Relaxed crystal structures

Ra4Hf3O10 (I4/mmm), relaxed in r2SCAN:
{"group": "I4/mmm", "cell": {"a": 4.216, "c": 30.823}, "sites": [["Ra", "4e", 0, 0, 0.2968], ["Ra", "4e", 0, 0, 0.4319], ["Hf", "2a", 0, 0, 0], ["Hf", "4e", 0, 0, 0.1378], ["O", "4c", 0, 0.5, 0], ["O", "4e", 0, 0, 0.0684], ["O", "4e", 0, 0, 0.205], ["O", "8g", 0, 0.5, 0.1375]]}

Sr4Zr3O10 (I4/mmm), relaxed in r2SCAN:
{"group": "I4/mmm", "cell": {"a": 4.142, "c": 29.234}, "sites": [["Sr", "4e", 0, 0, 0.2958], ["Sr", "4e", 0, 0, 0.4302], ["Zr", "2a", 0, 0, 0], ["Zr", "4e", 0, 0, 0.1428], ["O", "4c", 0, 0.5, 0], ["O", "4e", 0, 0, 0.071], ["O", "4e", 0, 0, 0.2138], ["O", "8g", 0, 0.5, 0.1413]]}
